Relaxed surfaces of Y5Pt3 (C2/c)

Miller indices refer to the conventional cell with roughly a = 14.6 Å, b = 8.4 Å, c = 6.2 Å, beta = 90.0°. A slab's termination, or an adsorbate's site, needn't be the most stable one. Unless it was free, the lattice is the bulk crystal's, which may come from another functional.

A (110) slab (12 Pt and 20 Y atoms), relaxed in r2SCAN with the first 12 atoms held:
32
Lattice="6.3833 0 0 0.0741 8.442 0 0 0 27.9771" pbc="T T F"
Y 4.862 5.461 11.276
Y 1.948 3.364 11.42
Pt 1.361 1.057 13.138
Y 5.14 2.413 13.122
Y 1.392 6.437 13.137
Pt 5.17 7.794 13.121
Y 4.583 5.486 14.839
Y 1.67 3.39 14.983
Y 3.254 0.325 15.283
Y 0.062 0.092 15.698
Pt 4.862 2.841 15.966
Pt 1.979 6.184 16.003
Y 4.228 1.045 7.776
Y 1.163 7.595 7.794
Y 3.174 4.704 8.37
Y 6.374 4.011 8.486
Pt 1.794 1.765 8.83
Pt 5.002 6.945 8.784
Pt 4.459 2.72 10.124
Pt 1.358 6.009 10.17
Y 6.294 0.427 10.604
Y 3.104 0.015 10.892
Pt 4.687 7.113 17.643
Pt 1.44 2.022 17.667
Y 0.088 4.738 17.75
Y 3.271 4.462 17.996
Y 4.985 1.424 18.474
Y 1.996 7.805 18.556
Pt 1.71 5.575 20.124
Pt 4.784 3.606 20.174
Y 1.297 2.905 20.394
Y 5.222 6.328 20.37

A (13-1) slab (30 Pt and 50 Y atoms), relaxed in r2SCAN with the first 22 atoms held:
80
Lattice="10.5391 0 0 4.1423 14.7983 0 0 0 26.7477" pbc="T T F"
Y 3.598 9.221 11.485
Pt 1.659 4.483 11.646
Y 6.977 8.168 11.563
Pt 8.597 2.768 12.618
Y 7.421 13.881 12.701
Y 10.8 12.828 12.779
Y 5.951 1.646 13.223
Y 12.413 7.067 13.158
Pt 9.263 7.526 13.209
Y 3.665 12.479 13.316
Y 6.913 5.101 13.432
Pt 4.86 7.275 13.39
Pt 5.718 10.305 13.357
Y 0.484 1.135 13.525
Pt 11.853 10.054 13.539
Y 8.704 10.513 13.59
Y 3.156 3.699 14.047
Y 10.316 4.752 13.969
Pt 8.377 0.014 14.13
Pt 8.918 13.097 15.102
Y 3.6 9.412 15.185
Y 6.979 8.359 15.263
Y 5.02 1.919 7.868
Y 10.68 7.465 7.918
Y 3.798 7.285 7.955
Pt 5.629 12.047 7.977
Y 4.063 14.443 8.249
Pt 9.581 4.877 8.419
Y 3.166 10.719 8.374
Pt 2.126 1.61 8.46
Y 2.038 4.439 8.513
Pt 4.928 4.645 8.511
Y 7.13 6.419 8.503
Y 7.916 10.196 8.454
Pt 7.835 0.934 8.791
Y 10.844 13.01 9.119
Y 7.444 13.941 9.086
Pt 5.508 9.008 9.223
Pt 12.422 7.223 10.078
Y 10.377 2.589 10.188
Y 6.967 3.334 10.241
Pt 5.521 0.41 10.574
Y 5.691 11.646 10.691
Pt 8.697 11.814 10.71
Pt 12.806 11.777 10.78
Y 9.755 6.036 10.87
Y 10.727 9.632 10.859
Y 3.222 2.09 10.969
Pt 5.15 14.606 10.987
Y 4.305 5.578 11.072
Y 8.59 0.086 11.245
Y 8.384 2.696 15.502
Y 6.273 12.002 15.676
Y 3.213 0.692 15.779
Pt 5.427 2.974 15.761
Y 10.39 7.948 15.888
Y 11.362 11.544 15.878
Pt 1.881 5.766 16.037
Pt 8.311 5.803 15.967
Y 4.886 5.934 16.057
Pt 0.914 2.372 16.173
Y 14.15 14.246 16.507
Y 6.597 0.193 16.56
Pt 8.695 10.357 16.67
Pt 5.069 8.572 17.524
Y 10.272 4.57 17.628
Y 3.134 3.639 17.662
Pt 9.139 1.848 17.956
Y 3.447 11.161 18.245
Pt 5.65 12.935 18.237
Y 8.539 13.141 18.235
Pt 4.309 1.171 18.288
Y 2.661 7.384 18.294
Pt 11.535 12.703 18.328
Y 7.412 6.861 18.374
Y 6.515 3.136 18.499
Pt 4.949 5.533 18.771
Y 10.437 10.115 18.829
Y 6.78 10.295 18.793
Y 1.415 0.863 18.88
